Relaxed crystal structures

Ti2V9O12 (C2), relaxed in r2SCAN+U:
{"group": "C2", "cell": {"a": 10.565, "b": 6.112, "c": 7.409, "beta": 90.39}, "sites": [["Ti", "4c", 0.1659, 0, 0.6646], ["V", "2a", 0, 0.9976, 0], ["V", "4c", 0.0755, 0.7434, 0.3179], ["V", "4c", 0.0894, 0.2533, 0.3346], ["V", "4c", 0.1643, 0.499, 0.6726], ["V", "4c", 0.2411, 0.2522, 0.993], ["O", "2b", 0, 0.5, 0.5], ["O", "2b", 0, 0.9976, 0.5], ["O", "4c", 0.0792, 0.236, 0.8161], ["O", "4c", 0.0952, 0.7624, 0.8311], ["O", "4c", 0.1667, 0.9996, 0.1671], ["O", "4c", 0.1813, 0.5001, 0.1814], ["O", "4c", 0.2434, 0.7497, 0.4941]]}

TiV2O4 (Cm), relaxed in r2SCAN+U:
{"group": "Cm", "cell": {"a": 10.35, "b": 6.086, "c": 6.003, "beta": 124.97}, "sites": [["Ti", "2a", 0, 0, 0], ["Ti", "2a", 0.3785, 0, 0.1337], ["V", "2a", 0.0026, 0, 0.51], ["V", "2a", 0.6285, 0, 0.8906], ["V", "4b", 0.2527, 0.2508, 0.5099], ["O", "2a", 0.2511, 0, 0.2574], ["O", "2a", 0.2546, 0, 0.7619], ["O", "2a", 0.7567, 0, 0.2736], ["O", "2a", 0.7586, 0, 0.7585], ["O", "4b", 0.0013, 0.2375, 0.7647], ["O", "4b", 0.0006, 0.2445, 0.2505]]}

TiV2O4 (P-3m1), relaxed in r2SCAN+U:
{"group": "P-3m1", "cell": {"a": 6.056, "c": 5.135}, "sites": [["V", "3e", 0.5, 0, 0], ["V", "1b", 0, 0, 0.5], ["Ti", "2d", "1/3", "2/3", 0.4303], ["O", "2d", "1/3", "2/3", 0.787], ["O", "6i", 0.1774, 0.8226, 0.2651]]}

TiV2O4 (Pnma), relaxed in r2SCAN+U:
{"group": "Pbnm", "cell": {"a": 5.077, "b": 10.471, "c": 6.051}, "sites": [["V", "4a", 0, 0, 0], ["V", "4c", 0.9918, 0.2686, 0.25], ["Ti", "4c", 0.4283, 0.1007, 0.25], ["O", "4c", 0.7897, 0.0924, 0.25], ["O", "4c", 0.2216, 0.4397, 0.25], ["O", "8d", 0.247, 0.1678, 0.0121]]}

TiV2O4 (P-3m1), relaxed in r2SCAN:
{"group": "P-3m1", "cell": {"a": 5.973, "c": 5.114}, "sites": [["V", "3e", 0.5, 0, 0], ["V", "1b", 0, 0, 0.5], ["Ti", "2d", "1/3", "2/3", 0.4272], ["O", "2d", "1/3", "2/3", 0.7861], ["O", "6i", 0.1745, 0.8255, 0.2602]]}
